Relaxed structures from a DFT study of interstitial Mo in HfO2 (P21/c)

They can include metastable forms and reference structures, such as a clean host or a free molecule. Learned potentials proposed many of the starting structures, and made any amorphous part.

A periodic cell (Hf48MoO96, charge +2, net moment 2 μB), relaxed in r2SCAN:
145
Lattice="-4.2421 10.3633 -5.2226 4.2421 10.3633 5.2226 11.0983 -5.1817 -5.2226" pbc="T T T"
Hf 7.743 7.558 -8.919
O 6.167 6.446 -7.928
O 6.677 3.941 -7.726
O 6.669 9.127 -7.732
O 8.475 1.745 -7.005
O 8.48 6.924 -7.015
O 3.347 6.951 -6.968
Hf 5.112 2.822 -6.743
Hf -0.026 7.981 -6.734
Hf 5.098 7.996 -6.737
Hf 7.298 0.234 -6.29
Hf 2.196 5.398 -6.295
Hf 7.323 5.404 -6.3
Hf 2.192 10.578 -6.298
Hf 7.312 10.585 -6.316
O 3.938 9.542 -6.061
O 9.03 -0.836 -6.022
O 3.941 4.34 -6.048
O 9.062 4.34 -6.034
O -1.207 9.502 -6.047
O 9.04 9.518 -6.043
O 10.818 -3.847 -5.316
O 10.853 1.333 -5.329
O 5.739 1.36 -5.315
O 0.614 6.513 -5.312
O 5.744 6.518 -5.325
O 10.875 6.53 -5.317
O 0.596 11.69 -5.338
O 5.743 11.709 -5.338
O 10.863 11.682 -5.328
O 6.259 3.856 -5.106
O 1.111 9.028 -5.119
O 6.241 9.032 -5.131
O 8.048 0.878 -4.383
O 2.918 6.004 -4.383
O 8.063 6.043 -4.396
O -2.207 11.206 -4.409
O 2.914 11.206 -4.396
O 8.042 11.237 -4.41
Hf 9.764 -0.211 -4.124
Hf 4.663 4.968 -4.145
Hf 9.799 4.998 -4.144
Hf -0.468 10.142 -4.144
Hf 4.659 10.147 -4.148
Hf 9.751 10.17 -4.132
Hf 9.778 15.34 -4.092
Hf 11.982 2.333 -3.738
Hf 6.887 2.396 -3.692
Hf 1.757 7.549 -3.707
Hf 6.881 7.565 -3.71
Hf 11.924 7.659 -3.697
Hf 1.743 12.723 -3.701
Hf 6.876 12.745 -3.688
Hf 11.998 12.732 -3.689
O 3.491 3.408 -3.46
O 3.508 8.594 -3.476
O 8.6 -1.73 -3.42
O 8.683 3.453 -3.406
O -1.624 8.622 -3.428
O 8.603 8.64 -3.433
O -1.62 13.8 -3.438
O 3.474 13.789 -3.424
O 8.6 13.825 -3.425
O 5.316 1.26 -2.718
O 10.426 1.288 -2.718
O 0.186 6.419 -2.711
O 5.311 6.429 -2.734
O 10.375 6.469 -2.675
O 0.178 11.605 -2.717
O 5.312 11.621 -2.733
O 10.411 11.632 -2.717
O 5.289 16.792 -2.677
O 5.786 -1.246 -2.487
O 0.672 3.894 -2.503
O 5.781 3.922 -2.503
O 11.137 4.025 -2.531
O 0.688 9.099 -2.515
O 5.809 9.117 -2.544
O 10.907 9.13 -2.506
O 0.686 14.277 -2.504
O 5.785 14.288 -2.488
O 2.415 1.729 -1.815
O 12.753 1.732 -1.82
O 7.606 1.774 -1.761
O 2.497 6.913 -1.801
O 7.582 6.949 -1.77
O 2.497 12.084 -1.796
O 7.623 12.12 -1.797
O 2.494 17.269 -1.788
O 12.654 6.974 -1.703
Hf 4.248 7.943 -1.583
Hf -0.885 2.85 -1.483
Hf 4.211 2.786 -1.529
Hf 9.317 2.793 -1.518
Hf -0.888 7.988 -1.525
Hf 9.314 8.01 -1.519
Hf -0.9 13.177 -1.532
Hf 4.222 13.164 -1.533
Hf 1.298 0.184 -1.078
Hf 1.333 5.393 -1.097
Hf 6.44 5.388 -1.094
Hf 1.319 10.569 -1.129
Hf 6.494 10.581 -1.147
Hf 1.346 15.739 -1.089
Hf 11.344 5.433 -0.873
O 3.094 9.505 -0.885
O 3.049 4.304 -0.838
O 13.23 4.284 -0.765
O 8.197 4.361 -0.826
O 8.212 9.565 -0.844
O 3.055 14.672 -0.811
O 4.854 6.495 -0.119
O 4.913 11.695 -0.136
O 9.868 6.588 -0.019
O 5.471 8.958 0.02
O 0.244 3.849 0.108
O 5.359 3.822 0.094
O 10.427 3.85 0.138
O 0.28 9.029 0.095
O 10.485 9.051 0.121
O 0.234 14.227 0.107
O 5.354 14.2 0.117
O 0.223 19.379 0.096
O 2.067 6.019 0.801
O 7.128 5.981 0.845
O 7.142 11.184 0.827
O 2.109 11.262 0.767
O 2.057 16.391 0.822
O 12.245 6.04 0.887
Hf 3.995 10.112 0.875
Hf 3.799 4.948 1.069
Hf 8.846 4.965 1.149
Hf 8.9 10.158 1.096
Hf 3.785 15.324 1.095
Hf 6.026 7.536 1.52
Hf 6.022 12.753 1.52
Hf 11.092 7.603 1.584
O 2.685 8.571 1.704
O 7.758 8.597 1.772
O 2.587 13.813 1.821
O 4.432 6.415 2.507
O 4.203 11.521 2.533
Mo 2.121 10.364 2.612
O 4.965 9.076 2.676
Hf 3.415 7.886 3.698

A periodic cell (Hf48MoO96, charge +1, net moment 1 μB), relaxed in r2SCAN:
145
Lattice="-4.2421 10.3633 -5.2226 4.2421 10.3633 5.2226 11.0983 -5.1817 -5.2226" pbc="T T T"
Hf 7.739 7.556 -8.931
O 6.19 6.428 -7.941
O 6.621 3.904 -7.703
O 6.679 9.094 -7.711
O 8.509 1.62 -7.098
O 3.373 6.909 -7.026
O 8.501 6.879 -6.954
Hf 0.004 7.971 -6.781
Hf 5.06 2.795 -6.739
Hf 5.101 7.98 -6.743
Hf 2.242 10.568 -6.357
Hf 7.301 0.196 -6.311
Hf 7.218 5.342 -6.256
Hf 2.199 5.405 -6.315
Hf 7.293 10.586 -6.3
O -1.232 9.439 -6.064
O 9.028 -0.886 -6.004
O 3.906 4.326 -6.028
O 3.943 9.489 -6.03
O 9.029 9.533 -6.023
O 8.811 4.024 -5.851
O 10.8 6.493 -5.464
O 5.749 1.326 -5.354
O 10.844 -3.847 -5.327
O 10.879 1.278 -5.3
O 0.619 6.511 -5.34
O 5.708 6.516 -5.318
O 5.733 11.691 -5.318
O 10.86 11.706 -5.326
O 1.162 8.996 -5.158
O 6.167 3.839 -5.082
O 6.239 9.022 -5.105
O -2.132 11.31 -4.478
O 8.072 0.888 -4.431
O 8.043 6.023 -4.409
O 2.92 6.063 -4.406
O 2.951 11.23 -4.434
O 8.039 11.226 -4.397
Hf -0.378 10.186 -4.324
Hf 9.773 -0.227 -4.119
Hf 9.747 4.907 -4.076
Hf 4.633 4.966 -4.114
Hf 4.663 10.139 -4.127
Hf 9.763 10.162 -4.122
Hf 9.76 15.322 -4.125
Hf 6.874 2.368 -3.705
Hf 11.997 2.364 -3.682
Hf 6.884 7.547 -3.702
Hf 1.762 7.552 -3.701
Hf 11.996 7.573 -3.688
Hf 6.863 12.738 -3.694
Hf 1.811 12.757 -3.735
Hf 11.976 12.757 -3.687
O 8.598 -1.725 -3.412
O 3.462 3.464 -3.42
O 8.604 8.628 -3.434
O 3.454 8.66 -3.399
O 3.504 13.838 -3.413
O 8.579 13.816 -3.423
O -1.652 13.861 -3.39
O 8.563 3.474 -3.333
O -1.733 8.838 -3.29
O 5.317 1.258 -2.765
O 10.426 6.434 -2.755
O 0.217 11.724 -2.844
O 10.414 1.251 -2.708
O 0.19 6.439 -2.722
O 5.298 6.436 -2.719
O 5.292 11.614 -2.715
O 10.408 11.627 -2.729
O 5.312 16.808 -2.735
O 5.805 -1.254 -2.527
O 0.677 3.924 -2.494
O 5.785 3.923 -2.495
O 10.899 3.916 -2.473
O 5.791 9.095 -2.5
O 10.907 9.105 -2.505
O 0.577 9.177 -2.485
O 0.708 14.346 -2.508
O 5.801 14.297 -2.492
Mo -1.154 10.465 -1.873
O 2.516 1.697 -1.832
O 7.629 1.708 -1.814
O 12.725 1.729 -1.784
O 2.492 6.906 -1.803
O 7.62 6.897 -1.808
O 12.723 6.916 -1.805
O 2.531 12.103 -1.824
O 7.592 12.09 -1.795
O 2.531 17.252 -1.842
Hf -0.893 2.814 -1.512
Hf 4.227 2.804 -1.546
Hf 9.337 2.803 -1.492
Hf -0.897 7.84 -1.492
Hf 4.236 7.97 -1.524
Hf 9.333 7.985 -1.532
Hf 4.243 13.185 -1.515
Hf -0.858 13.304 -1.534
Hf 1.306 0.227 -1.096
Hf 1.352 5.376 -1.078
Hf 6.446 5.39 -1.089
Hf 11.559 5.399 -1.089
Hf 1.435 10.602 -1.066
Hf 6.429 10.573 -1.09
Hf 1.348 15.805 -1.086
O 3.052 4.297 -0.799
O 8.152 4.301 -0.787
O 13.275 4.322 -0.806
O 3.063 9.457 -0.774
O 8.164 9.501 -0.833
O 3.036 14.67 -0.792
O 4.922 1.331 -0.199
O 4.871 6.509 -0.113
O 9.985 6.513 -0.128
O 4.856 11.694 -0.104
O 0.256 3.831 0.123
O 5.361 3.845 0.108
O 10.474 3.848 0.121
O 0.203 9.003 0.146
O 5.367 9.027 0.114
O 10.474 9.021 0.101
O 0.252 14.218 0.115
O 5.358 14.213 0.117
O 0.243 19.406 0.119
O 12.293 6.049 0.809
O 2.091 6.061 0.808
O 7.184 6.051 0.797
O 2.061 11.242 0.819
O 7.178 11.229 0.796
O 2.118 16.504 0.774
Hf 3.805 4.979 1.088
Hf 8.91 4.975 1.084
Hf 3.805 10.134 1.11
Hf 8.9 10.147 1.068
Hf 3.788 15.331 1.081
Hf 6.013 7.555 1.513
Hf 11.125 7.558 1.513
Hf 5.997 12.727 1.519
O 7.735 8.636 1.779
O 2.599 8.655 1.819
O 2.588 13.852 1.82
O 4.43 6.466 2.501
O 4.42 11.622 2.507
O 4.923 9.112 2.72
Hf 3.349 7.992 3.707

A periodic cell (Hf48MoO96), relaxed in r2SCAN:
145
Lattice="-4.2421 10.3633 -5.2226 4.2421 10.3633 5.2226 11.0983 -5.1817 -5.2226" pbc="T T T"
Hf 7.741 7.56 -8.928
O 6.187 6.428 -7.951
O 6.617 3.902 -7.71
O 6.673 9.098 -7.709
O 8.528 1.615 -7.104
O 3.372 6.906 -7.028
O 8.484 6.921 -6.97
Hf -0.002 7.987 -6.772
Hf 5.063 2.802 -6.74
Hf 5.106 7.972 -6.743
Hf 2.238 10.572 -6.352
Hf 7.311 0.206 -6.317
Hf 7.262 5.332 -6.262
Hf 2.19 5.407 -6.315
Hf 7.29 10.582 -6.288
O -1.243 9.446 -6.066
O 9.027 -0.89 -6.002
O 3.898 4.328 -6.034
O 3.941 9.482 -6.029
O 9.029 9.54 -6.015
O 8.791 3.967 -5.839
O 5.755 1.328 -5.358
O 10.822 6.557 -5.426
O 10.827 -3.847 -5.337
O 10.88 1.262 -5.294
O 0.616 6.519 -5.339
O 5.715 6.517 -5.32
O 5.731 11.696 -5.314
O 10.864 11.715 -5.319
O 6.158 3.838 -5.082
O 1.144 9.013 -5.148
O 6.24 9.021 -5.104
O -2.139 11.355 -4.543
O 8.076 0.889 -4.432
O 8.056 6.017 -4.412
O 2.917 6.072 -4.412
O 2.952 11.23 -4.434
O 8.031 11.221 -4.38
Hf -0.421 10.215 -4.302
Hf 9.789 4.899 -4.162
Hf 9.775 -0.229 -4.118
Hf 4.634 4.974 -4.124
Hf 4.662 10.137 -4.128
Hf 9.766 10.167 -4.119
Hf 9.759 15.326 -4.129
Hf 12.014 2.333 -3.657
Hf 6.891 2.381 -3.708
Hf 6.894 7.536 -3.711
Hf 1.75 7.565 -3.699
Hf 11.984 7.57 -3.697
Hf 1.799 12.743 -3.724
Hf 6.858 12.74 -3.691
Hf 11.99 12.764 -3.679
O 8.596 -1.729 -3.412
O 3.463 3.471 -3.429
O 8.61 8.624 -3.438
O 3.453 8.662 -3.398
O 3.495 13.831 -3.406
O 8.574 13.818 -3.426
O -1.653 13.873 -3.393
O 8.575 3.483 -3.333
O -1.742 8.851 -3.29
O 0.195 11.739 -2.853
O 5.324 1.261 -2.771
O 10.424 6.43 -2.755
O 10.416 1.243 -2.696
O 0.193 6.439 -2.719
O 5.302 6.435 -2.723
O 5.289 11.611 -2.713
O 10.412 11.632 -2.726
O 5.309 16.808 -2.732
O 5.805 -1.252 -2.523
O 0.678 3.922 -2.495
O 5.787 3.926 -2.496
O 10.911 3.913 -2.475
O 5.794 9.094 -2.504
O 10.909 9.108 -2.505
O 0.577 9.169 -2.483
O 0.712 14.348 -2.509
O 5.79 14.292 -2.49
O 2.526 1.693 -1.861
O 7.633 1.708 -1.816
O 12.736 1.722 -1.752
O 2.497 6.901 -1.806
O 7.618 6.899 -1.808
O 12.714 6.923 -1.802
Mo -1.165 10.478 -1.85
O 2.506 12.081 -1.809
O 7.591 12.095 -1.794
O 2.533 17.256 -1.841
Hf 4.231 2.804 -1.554
Hf -0.9 2.813 -1.516
Hf 9.341 2.817 -1.504
Hf -0.873 7.869 -1.465
Hf 4.236 7.972 -1.526
Hf 9.339 7.978 -1.537
Hf 4.218 13.171 -1.513
Hf -0.859 13.302 -1.532
Hf 1.3 0.239 -1.112
Hf 1.353 5.376 -1.08
Hf 6.447 5.39 -1.091
Hf 11.551 5.398 -1.101
Hf 6.433 10.571 -1.095
Hf 1.345 15.807 -1.084
Hf 1.386 10.562 -1.023
O 3.054 4.291 -0.804
O 8.147 4.298 -0.779
O 13.275 4.328 -0.811
O 3.065 9.444 -0.764
O 8.17 9.502 -0.839
O 3.034 14.672 -0.792
O 4.923 1.337 -0.204
O 4.874 6.51 -0.115
O 9.978 6.51 -0.127
O 4.858 11.69 -0.106
O 0.254 3.829 0.122
O 5.365 3.844 0.108
O 10.471 3.851 0.122
O 5.378 9.025 0.11
O 10.477 9.019 0.1
O 0.26 14.248 0.118
O 5.35 14.215 0.116
O 0.246 19.415 0.116
O 0.311 8.937 0.202
O 2.103 6.05 0.804
O 12.286 6.046 0.808
O 7.184 6.05 0.8
O 2.063 11.227 0.85
O 7.185 11.232 0.786
O 2.126 16.512 0.769
Hf 3.815 4.973 1.087
Hf 8.906 4.969 1.09
Hf 3.802 10.124 1.108
Hf 8.908 10.15 1.063
Hf 3.786 15.334 1.085
Hf 6.016 7.556 1.514
Hf 11.123 7.555 1.513
Hf 6 12.729 1.51
O 2.623 8.633 1.832
O 7.739 8.64 1.777
O 2.587 13.853 1.815
O 4.435 6.463 2.504
O 4.421 11.625 2.5
O 4.933 9.11 2.715
Hf 3.357 7.997 3.716
